Relaxed structures: Fm-3m Ag(110) on R-3m NaYS2(10-14)

8 cells of Ag(110) on 3 of NaYS2(10-14), with [001] along [20-2-1]; the film is strained by +2.9% and −2.1% in the plane and +0.3% along its normal. The learned potential PET-MAD placed the film on the substrate, for up to three pairs of terminations. DFT then relaxed up to 6 Å on each side of the interface, with the rest of the substrate held and the rest of the film rigid, and the same atoms of each slab alone.

The interface (Ag64Na21S42Y21), relaxed in r2SCAN+rVV10:
148
Lattice="0 7.9919 0 -11.8761 0 0 0 0 43.2" pbc="T T F"
S -9.894 6.346 6.914
S -5.935 6.346 6.914
S -1.977 6.346 6.914
Na -11.873 4.247 7.035
Na -7.914 4.247 7.035
Na -3.955 4.247 7.035
S -9.896 2.053 7.112
S -5.938 2.053 7.112
S -1.979 2.053 7.112
Y -11.874 0.126 7.197
Y -7.916 0.126 7.197
Y -3.957 0.126 7.197
S -7.917 0.292 9.838
S -3.959 0.292 9.838
S 0 0.292 9.838
Y -9.897 2.21 9.843
Y -5.938 2.21 9.843
Y -1.979 2.21 9.843
Na -9.898 6.169 9.831
Na -5.94 6.169 9.831
Na -1.981 6.169 9.831
S -7.918 4.085 9.933
S -3.96 4.085 9.933
S -0.001 4.085 9.933
S -9.897 2.248 12.604
S -5.938 2.248 12.604
S -1.979 2.248 12.604
Na -7.917 0.148 12.674
Na -3.959 0.148 12.674
Na 0 0.148 12.674
Y -7.917 4.144 12.674
Y -3.959 4.144 12.674
Y 0 4.144 12.674
S -9.897 6.041 12.745
S -5.938 6.041 12.745
S -1.979 6.041 12.745
S -7.917 4.208 15.416
S -3.959 4.208 15.416
S 0 4.208 15.416
Na -9.897 2.109 15.486
Na -5.938 2.109 15.486
Na -1.979 2.109 15.486
Y -9.897 6.105 15.486
Y -5.938 6.105 15.486
Y -1.979 6.105 15.486
S -7.917 0.01 15.557
S -3.959 0.01 15.557
S 0 0.01 15.557
S -9.897 6.169 18.228
S -5.938 6.169 18.228
S -1.979 6.169 18.228
Y -7.917 0.074 18.299
Y -3.959 0.074 18.299
Y 0 0.074 18.299
Na -7.917 4.07 18.299
Na -3.959 4.07 18.299
Na 0 4.07 18.299
S -9.897 1.971 18.369
S -5.938 1.971 18.369
S -1.979 1.971 18.369
S -11.873 0.135 21.036
S -7.916 0.135 21.036
S -3.956 0.14 21.024
Y -9.896 2.018 21.131
Y -5.925 2.035 21.096
Y -1.986 2.037 21.094
Na -9.895 6.026 21.14
Na -5.922 6.016 21.067
Na -1.989 6.015 21.061
S -11.857 3.917 21.241
S -7.93 3.915 21.241
S -3.957 3.917 21.206
S -5.919 2.078 23.81
S -1.986 2.08 23.802
S -5.926 5.867 23.844
S -1.981 5.868 23.828
S -9.893 2.073 23.928
Na -7.867 7.942 23.896
Na -3.95 7.935 23.944
Na -0.046 7.941 23.904
Y -7.876 4.01 23.963
Y -3.951 4.026 23.975
Y -0.033 4.013 23.969
S -9.887 5.869 24.086
Ag -5.425 1.989 26.314
Ag -2.386 1.99 26.312
Ag -5.442 5.996 26.314
Ag -2.37 5.994 26.309
Ag -11.279 1.966 26.366
Ag -8.393 1.966 26.379
Ag -11.277 6.026 26.383
Ag -8.404 6.027 26.386
Ag -6.918 3.99 27.636
Ag -3.905 3.995 27.583
Ag -0.886 3.988 27.625
Ag -3.903 7.983 27.638
Ag -0.925 0 27.693
Ag -9.837 3.986 27.716
Ag -6.879 7.99 27.702
Ag -9.839 0.006 27.781
Ag -5.383 2.008 29.118
Ag -2.421 2.009 29.115
Ag -5.382 5.976 29.113
Ag -2.419 5.976 29.108
Ag -11.332 2.003 29.178
Ag -8.347 2.002 29.187
Ag -11.335 5.986 29.175
Ag -8.347 5.987 29.18
Ag -9.842 3.998 30.611
Ag -6.848 3.996 30.588
Ag -3.9 3.995 30.571
Ag -0.955 3.995 30.586
Ag -9.842 7.987 30.631
Ag -6.851 7.988 30.606
Ag -3.9 7.988 30.582
Ag -0.951 7.989 30.602
Ag -11.324 1.996 32.05
Ag -8.355 1.996 32.05
Ag -5.386 1.996 32.05
Ag -2.417 1.996 32.05
Ag -11.324 5.992 32.05
Ag -8.355 5.992 32.05
Ag -5.386 5.992 32.05
Ag -2.417 5.992 32.05
Ag -9.837 3.994 33.478
Ag -6.868 3.994 33.478
Ag -3.899 3.994 33.478
Ag -0.93 3.994 33.478
Ag -9.837 7.99 33.478
Ag -6.868 7.99 33.478
Ag -3.899 7.99 33.478
Ag -0.93 7.99 33.478
Ag -11.322 1.996 34.977
Ag -8.353 1.996 34.977
Ag -5.384 1.996 34.977
Ag -2.415 1.996 34.977
Ag -11.322 5.992 34.977
Ag -8.353 5.992 34.977
Ag -5.384 5.992 34.977
Ag -2.415 5.992 34.977
Ag -9.841 3.994 36.307
Ag -6.872 3.994 36.307
Ag -3.902 3.994 36.307
Ag -0.933 3.994 36.307
Ag -9.841 7.99 36.307
Ag -6.872 7.99 36.307
Ag -3.902 7.99 36.307
Ag -0.933 7.99 36.307

The strained slab of Fm-3m Ag(110) alone (Ag64), relaxed in r2SCAN+rVV10:
64
Lattice="0 7.9919 0 -11.8761 0 0 0 0 23.04" pbc="T T F"
Ag -11.325 1.998 6.537
Ag -8.356 1.998 6.537
Ag -5.387 1.998 6.537
Ag -2.418 1.998 6.537
Ag -11.325 5.994 6.537
Ag -8.356 5.994 6.537
Ag -5.387 5.994 6.537
Ag -2.418 5.994 6.537
Ag -9.838 -0.001 7.868
Ag -6.87 -0.001 7.868
Ag -3.901 -0.001 7.868
Ag -0.931 -0.001 7.868
Ag -9.838 3.995 7.868
Ag -6.87 3.995 7.868
Ag -3.901 3.995 7.868
Ag -0.931 3.995 7.868
Ag -11.323 1.997 9.365
Ag -8.354 1.997 9.365
Ag -5.385 1.997 9.365
Ag -2.416 1.997 9.365
Ag -11.323 5.993 9.365
Ag -8.354 5.993 9.365
Ag -5.385 5.993 9.365
Ag -2.416 5.993 9.365
Ag -9.839 3.995 10.793
Ag -6.87 3.995 10.793
Ag -3.901 3.995 10.793
Ag -0.932 3.995 10.793
Ag -9.839 7.99 10.793
Ag -6.87 7.99 10.793
Ag -3.901 7.99 10.793
Ag -0.932 7.99 10.793
Ag -11.325 1.996 12.246
Ag -8.356 1.996 12.246
Ag -5.386 1.996 12.246
Ag -2.417 1.996 12.246
Ag -11.325 5.992 12.246
Ag -8.356 5.992 12.246
Ag -5.386 5.992 12.246
Ag -2.417 5.992 12.246
Ag -9.837 3.994 13.675
Ag -6.868 3.994 13.675
Ag -3.899 3.994 13.675
Ag -0.93 3.994 13.675
Ag -9.837 7.99 13.675
Ag -6.868 7.99 13.675
Ag -3.899 7.99 13.675
Ag -0.93 7.99 13.675
Ag -11.323 1.996 15.173
Ag -8.354 1.996 15.173
Ag -5.385 1.996 15.173
Ag -2.416 1.996 15.173
Ag -11.323 5.992 15.173
Ag -8.354 5.992 15.173
Ag -5.385 5.992 15.173
Ag -2.416 5.992 15.173
Ag -9.841 3.994 16.503
Ag -6.872 3.994 16.503
Ag -3.903 3.994 16.503
Ag -0.934 3.994 16.503
Ag -9.841 7.99 16.503
Ag -6.872 7.99 16.503
Ag -3.903 7.99 16.503
Ag -0.934 7.99 16.503
